Relaxed structures: InAs/Al0.3125Ga0.6875As0.5625Sb0.4375 on InP(001)

Each layer is strained to the substrate's lattice, and an alloy is one quasirandom cell.

A superlattice of the two layers (Al6As36Ga18In24Sb12), relaxed in r2SCAN:
96
Lattice="8.3226 0 0 0 8.3226 0 0 0 36.4376" pbc="T T T"
In 4.128 0.06 0.787
In 4.131 4.101 0.797
In 0.029 0.004 0.871
In 0.026 4.159 0.88
As 2.103 0.011 2.43
As 6.217 0.013 2.368
As 2.103 4.149 2.435
As 6.217 4.147 2.377
In 6.218 6.243 3.943
In 2.082 2.078 4.011
In 6.239 2.078 3.97
In 2.1 6.242 3.985
As 8.31 6.242 5.516
As 4.171 2.079 5.56
As 8.311 2.079 5.553
As 4.171 6.242 5.558
In 4.163 -0.001 7.128
In 4.163 4.161 7.127
In 8.319 4.171 7.11
In 8.319 8.312 7.111
As 2.075 4.163 8.689
As 6.246 4.162 8.688
As 2.075 8.32 8.689
As 6.246 8.32 8.689
In 2.08 2.08 10.264
In 6.242 2.08 10.255
In 2.08 6.242 10.266
In 6.243 6.241 10.256
As 4.168 2.079 11.834
As 8.315 2.078 11.828
As 4.169 6.242 11.828
As 8.316 6.242 11.829
In 8.306 -0.001 13.4
In 4.178 4.165 13.403
In 8.307 4.159 13.396
In 4.18 8.317 13.407
As 2.078 4.166 14.938
As 2.078 8.314 14.94
As 6.248 4.167 14.998
As 6.248 8.314 15.007
In 2.088 2.08 16.485
In 2.06 6.239 16.509
In 6.244 2.084 16.571
In 6.26 6.236 16.596
As 0.047 2.081 18.109
As 4.125 2.084 18.108
As 4.119 6.237 18.105
As 0.043 6.236 18.167
Ga 4.085 8.318 19.441
Ga 0.095 0.025 19.484
Ga 0.105 4.13 19.497
Ga 4.071 4.165 19.459
As 2.109 0.013 20.897
Sb 6.23 0.019 20.944
As 2.105 4.143 20.941
Sb 6.23 4.136 20.941
Ga 2.148 2.052 22.335
Ga 2.092 6.263 22.261
Ga 6.245 6.234 22.452
Al 6.12 2.082 22.556
Sb 0.044 2.06 23.924
As 4.079 2.05 23.905
Sb 0.062 6.27 23.918
Sb 4.113 6.257 23.92
Ga 4.049 4.051 25.336
Al 4.134 0.111 25.437
Al 0.144 4.165 25.462
Al 0.016 0.006 25.555
Sb 6.209 4.144 26.84
As 2.114 0.031 26.859
As 6.202 0.045 26.857
As 2.134 4.128 26.872
Ga 2.177 6.248 28.172
Al 2.096 2.07 28.261
Ga 6.122 6.343 28.28
Ga 6.234 2.009 28.368
As 0.052 2.059 29.665
As 4.117 2.061 29.674
Sb 0.034 6.258 29.685
As 4.102 6.265 29.678
Ga 4.084 4.157 31.02
Ga 4.054 0.006 31.059
Ga 0.095 4.044 31.117
Ga 0.117 0.113 31.158
As 2.122 4.123 32.523
Sb 6.217 4.115 32.545
As 2.12 0.038 32.572
Sb 6.213 0.043 32.551
Ga 2.085 6.231 33.865
Ga 2.182 2.09 33.998
Ga 6.258 6.24 34.029
Al 6.091 2.08 34.193
Sb 0.033 2.086 35.516
Sb 0.054 6.238 35.51
Sb 4.126 6.237 35.492
As 4.09 2.085 35.566
